Relaxed surfaces of Er3As5O12 (P1)

Miller indices refer to the conventional cell with roughly a = 9.1 Å, b = 9.1 Å, c = 9.1 Å, alpha = 109.1°, beta = 109.5°, gamma = 109.7°. A slab's termination, or an adsorbate's site, needn't be the most stable one. Unless it was free, the lattice is the bulk crystal's, which may come from another functional.

A (001) slab (20 As, 12 Er and 48 O atoms), relaxed in r2SCAN with the first 34 atoms held:
80
Lattice="9.0615 0 0 3.049 8.5487 0 0 0 30.121" pbc="T T F"
Er 7.589 5.325 11.829
O 4.027 0.771 12.224
O 10.026 5.077 12.254
O 5.399 5.121 12.386
As 10.478 4.116 13.629
O 7.076 6.908 13.65
As 7.854 8.501 13.588
O 5.615 2.585 13.732
O 7.834 4.11 13.749
O 3.291 4.394 13.704
As 4.492 5.876 13.66
As 7.33 2.454 14.11
O 3.892 0.862 15.117
O 5.334 5.21 15.062
O 9.976 5.234 15.059
Er 7.489 5.468 15.445
Er 4.536 3.205 15.544
As 2.104 1.107 15.656
As 10.358 7.005 15.671
O 2.388 2.837 15.923
O 6.988 2.882 15.898
O 8.651 7.27 15.964
O 10.858 6.327 17.209
O 2.472 0.476 17.251
As 4.467 6.547 17.287
O 8.327 4.808 17.431
Er 4.681 0.08 17.492
O 7.001 0.475 17.497
O 9.276 2.111 17.535
O 4.811 2.278 17.518
Er 10.42 4.124 17.461
O 4.047 4.718 17.537
O 6.333 6.395 17.516
As 7.516 2.155 17.695
O 8.869 0.185 7.404
O 3.459 0.801 7.854
O 10.078 5.456 7.886
As 4.078 2.463 8.099
As 8.309 5.47 8.164
Er 10.447 7.586 8.229
Er 1.36 1.198 8.251
O 2.446 3.122 8.416
O 8.27 7.251 8.399
O 4.681 2.042 9.742
As 7.388 2.352 9.778
O 8.506 4.831 9.828
O 7.008 0.536 10.038
Er 1.67 4.49 9.986
Er 7.225 8.411 9.956
O 9.234 2.171 10.067
O 11.032 6.726 10.14
O 1.988 0.376 10.176
O 3.962 4.723 10.27
O 6.218 6.362 10.265
As 4.597 6.217 10.853
O 6.868 3.04 11.274
O 8.662 7.287 11.318
As 1.269 1.399 11.425
O 2.318 2.786 11.387
As 10.33 7.762 11.393
Er 4.563 2.944 11.742
As 4.449 3.403 18.808
As 7.411 5.47 18.751
O 3.975 7.23 18.765
O 2.73 3.025 19.02
O 8.331 6.987 19.073
Er 1.534 0.901 19.436
Er 10.778 7.274 19.358
O 10.223 5.028 19.518
O 3.909 0.568 19.59
O 8.425 0.769 19.831
O 9.885 2.68 20.734
As 1.9 3.973 20.715
As 7.666 8.013 20.717
O 6.255 0.041 20.807
O 2.606 6.732 21.2
As 7.66 1.412 21.272
O 4.792 8.369 21.257
As 3.614 7.626 22.303
O 8.447 0.556 22.532

A (001) slab (20 As, 12 Er and 48 O atoms), relaxed in r2SCAN with the first 25 atoms held:
80
Lattice="9.0615 0 0 3.049 8.5487 0 0 0 29.1687" pbc="T T F"
Er 7.589 5.325 11.829
O 4.027 0.771 12.224
O 10.026 5.077 12.254
O 5.399 5.121 12.386
As 10.478 4.116 13.629
O 7.076 6.908 13.65
As 7.854 8.501 13.588
O 5.615 2.585 13.732
O 7.834 4.11 13.749
O 3.291 4.394 13.704
As 4.492 5.876 13.66
As 7.33 2.454 14.11
O 3.892 0.862 15.117
O 5.334 5.21 15.062
O 9.976 5.234 15.059
Er 7.489 5.468 15.445
Er 4.536 3.205 15.544
As 2.104 1.107 15.656
As 10.358 7.005 15.671
O 2.388 2.837 15.923
O 6.988 2.882 15.898
O 8.651 7.27 15.964
O 10.858 6.327 17.209
O 2.472 0.476 17.251
As 4.467 6.547 17.287
O 8.567 0.709 7.53
O 3.529 0.712 7.934
O 10.234 5.448 7.977
As 4.05 2.41 8.105
As 8.462 5.564 8.166
Er 1.363 0.986 8.35
Er 10.745 7.597 8.354
O 2.401 2.947 8.516
O 8.547 7.312 8.519
O 4.04 7.158 8.566
O 4.747 2.084 9.752
As 7.489 2.317 9.836
O 8.528 4.854 9.83
Er 1.653 4.428 9.996
As 4.549 6.37 9.984
Er 7.362 8.465 9.985
O 3.99 4.763 10.063
O 6.252 6.411 10.125
O 7.107 0.507 10.188
O 9.326 2.166 10.192
O 2.064 0.341 10.382
O 11.156 6.696 10.391
O 6.939 3.05 11.323
O 8.692 7.285 11.415
O 2.412 2.839 11.466
As 1.374 1.436 11.562
As 10.364 7.759 11.554
Er 4.644 3.053 11.721
Er 4.68 0.087 17.437
Er 10.426 4.116 17.423
O 6.973 0.468 17.471
O 9.287 2.118 17.488
O 4.771 2.272 17.55
O 4.071 4.7 17.545
O 8.352 4.853 17.463
O 6.349 6.367 17.533
As 7.541 2.122 17.702
As 4.456 3.409 18.818
As 7.412 5.47 18.763
O 3.975 7.222 18.786
O 2.714 3.033 19.056
O 8.337 7.021 19.115
Er 10.766 7.262 19.274
Er 1.542 0.918 19.351
O 10.249 5.045 19.517
O 3.883 0.558 19.602
O 8.408 0.79 19.713
O 9.828 2.674 20.696
As 1.882 3.947 20.69
As 7.688 8.019 20.693
O 6.286 0.096 20.815
As 7.691 1.349 21.2
O 2.492 6.848 21.255
O 4.666 8.489 21.3
As 3.334 7.97 22.254

A (10-2) slab (30 As, 18 Er and 72 O atoms), relaxed in r2SCAN with the first 40 atoms held:
120
Lattice="9.0761 0 0 -0.0111 14.7934 0 0 0 27.5047" pbc="T T F"
As 1.456 14.695 11.92
O 7.771 0.144 12.085
O 3.211 14.725 12.132
Er 1.479 3.713 12.196
As 1.668 7.48 12.227
Er 1.5 11.088 12.216
O 3.902 3.771 12.657
O 8.398 3.887 12.652
O 8.366 10.958 12.741
O 3.886 11.147 12.713
O 0.905 13.328 12.897
O 0.777 5.996 13
O 0.915 8.818 13.04
O 5.343 1.33 13.092
O 0.96 1.444 13.103
Er 7.701 13.018 13.163
O 5.479 13.427 13.216
Er 7.431 2.014 13.296
As 8.053 5.47 13.355
As 7.438 9.696 13.517
As 5.02 0.01 14.197
O 6.238 10.962 14.267
O 1.7 3.563 14.378
O 6.213 3.669 14.411
As 4.374 11.276 14.373
O 1.687 11.155 14.485
As 4.451 3.529 14.564
As 4.254 7.758 14.691
O 6.817 0.113 14.844
O 2.542 7.375 14.772
As 1.247 1.937 14.883
O 8.46 5.15 15.014
O 3.891 9.597 15.082
O 8.28 9.64 15.055
O 8.594 2.189 15.155
O 3.942 5.085 15.238
O 8.567 12.576 15.197
Er 1.317 9.119 15.386
Er 1.556 5.486 15.533
As 1.216 12.439 15.585
O 6.141 7.284 7.6
As 4.195 7.455 7.585
O 2.207 7.618 8.038
Er 4.592 11.251 8.207
O 6.853 3.747 8.288
O 2.406 3.763 8.281
Er 4.672 3.814 8.269
O 2.307 11.109 8.313
O 8.347 8.642 8.351
As 5.226 0.02 8.46
O 4.034 5.916 8.468
O 6.7 11.58 8.516
O 8.431 5.915 8.636
O 4.332 1.528 8.732
O 4.194 13.398 8.682
O 4.342 8.978 8.793
As 7.255 7.468 8.944
As 1.44 2.536 9.08
Er 1.658 5.85 9.083
Er 1.202 9.159 9.06
As 1.426 12.397 9.171
As 7.647 4.543 9.59
O 0.325 3.819 9.865
O 0.229 11.221 9.994
As 7.279 11.057 10.079
O 4.794 3.892 10.325
O 4.718 10.95 10.257
O 5.612 14.778 10.304
As 7.411 0.669 10.469
O 2.295 2.343 10.633
O 0.899 7.435 10.606
As 4.242 9.281 10.641
O 2.362 12.505 10.673
O 2.536 9.589 10.821
O 6.791 2.197 11.002
O 2.616 5.222 10.98
Er 4.429 1.818 11.139
O 6.861 12.463 11.064
Er 4.53 12.908 11.272
As 4.297 5.13 11.467
As 7.526 7.373 16.185
As 7.87 0.026 16.39
Er 7.553 3.67 16.44
O 0.174 7.375 16.365
O 4.693 7.514 16.384
Er 7.39 11.158 16.443
O 0.71 11.179 16.929
O 0.85 3.871 17.008
O 5.445 3.578 17.146
O 5.294 11.321 17.157
O 7.045 13.458 17.249
O 7.147 1.38 17.287
O 7.064 5.946 17.299
O 7.011 8.834 17.328
O 2.209 8.832 17.46
Er 4.587 5.625 17.636
O 2.209 5.922 17.68
Er 4.405 9.3 17.71
As 4.259 12.698 17.7
As 4.446 2.316 17.922
O 2.999 11.453 18.268
O 3.285 3.766 18.389
As 1.581 4.287 18.516
As 2.071 7.556 18.678
O 7.753 10.926 18.723
As 1.246 11.366 18.678
O 7.788 3.841 18.799
O 0.596 13.074 18.829
O 3.773 7.486 18.954
O 0.548 1.171 19.089
As 7.385 5.541 19.194
As 7.284 9.23 19.168
O 4.941 13.014 19.25
Er 7.412 1.795 19.334
Er 7.017 12.87 19.276
O 5.292 2.046 19.39
O 5.733 5.483 19.494
O 5.652 9.504 19.499
As 0.656 14.577 20.063
O 7.913 14.527 20.314
